Relaxed structures: Na2PbSnO4

In Na2PbSnO4, every Na atom was replaced by Li, K or Ag. Each began in the structure of Na2PbSnO4, and the atoms and the lattice relaxed within its symmetry.

Na2PbSnO4 (P-6m2), unstable to distortion according to a learned potential, relaxed in r2SCAN (VASP):
{"group": "P-6m2", "cell": {"a": 3.975, "c": 9.327}, "sites": [["Na", "2h", "1/3", "2/3", 0.2483], ["O", "1c", "1/3", "2/3", 0], ["O", "1d", "1/3", "2/3", 0.5], ["O", "2g", 0, 0, 0.2089], ["Pb", "1b", 0, 0, 0.5], ["Sn", "1a", 0, 0, 0]]}

Na2PbSnO4 (P-6m2), unstable to distortion according to a learned potential, relaxed in PBEsol (VASP):
{"group": "P-6m2", "cell": {"a": 3.977, "c": 9.292}, "sites": [["Na", "2h", "1/3", "2/3", 0.2478], ["O", "1c", "1/3", "2/3", 0], ["O", "1d", "1/3", "2/3", 0.5], ["O", "2g", 0, 0, 0.2109], ["Pb", "1b", 0, 0, 0.5], ["Sn", "1a", 0, 0, 0]]}

Li2PbSnO4 (P-6m2), unstable to distortion according to a learned potential, relaxed in PBEsol (VASP):
{"group": "P-6m2", "cell": {"a": 3.872, "c": 8.807}, "sites": [["Li", "2h", "1/3", "2/3", 0.2468], ["O", "1c", "1/3", "2/3", 0], ["O", "1d", "1/3", "2/3", 0.5], ["O", "2g", 0, 0, 0.224], ["Pb", "1b", 0, 0, 0.5], ["Sn", "1a", 0, 0, 0]]}

K2PbSnO4 (P-6m2), unstable to distortion according to a learned potential, relaxed in PBEsol (VASP):
{"group": "P-6m2", "cell": {"a": 4.036, "c": 11.27}, "sites": [["K", "2h", "1/3", "2/3", 0.2382], ["O", "1c", "1/3", "2/3", 0], ["O", "1d", "1/3", "2/3", 0.5], ["O", "2g", 0, 0, 0.1714], ["Pb", "1b", 0, 0, 0.5], ["Sn", "1a", 0, 0, 0]]}

Ag2PbSnO4 (P-6m2), unstable to distortion according to a learned potential, relaxed in PBEsol (VASP):
{"group": "P-6m2", "cell": {"a": 3.932, "c": 9.825}, "sites": [["Ag", "2h", "1/3", "2/3", 0.265], ["O", "1c", "1/3", "2/3", 0], ["O", "1d", "1/3", "2/3", 0.5], ["O", "2g", 0, 0, 0.1991], ["Pb", "1b", 0, 0, 0.5], ["Sn", "1a", 0, 0, 0]]}

Ag2PbSnO4 (P-6m2), held on the lattice of Na2PbSnO4, relaxed in r2SCAN (VASP):
{"group": "P-6m2", "cell": {"a": 3.975, "c": 9.327}, "sites": [["Ag", "2h", "1/3", "2/3", 0.2624], ["O", "1c", "1/3", "2/3", 0], ["O", "1d", "1/3", "2/3", 0.5], ["O", "2g", 0, 0, 0.2059], ["Pb", "1b", 0, 0, 0.5], ["Sn", "1a", 0, 0, 0]]}

Ag2PbSnO4 (P-6m2), held on the lattice of Na2PbSnO4, relaxed in PBEsol (VASP):
{"group": "P-6m2", "cell": {"a": 3.977, "c": 9.292}, "sites": [["Ag", "2h", "1/3", "2/3", 0.2618], ["O", "1c", "1/3", "2/3", 0], ["O", "1d", "1/3", "2/3", 0.5], ["O", "2g", 0, 0, 0.2083], ["Pb", "1b", 0, 0, 0.5], ["Sn", "1a", 0, 0, 0]]}
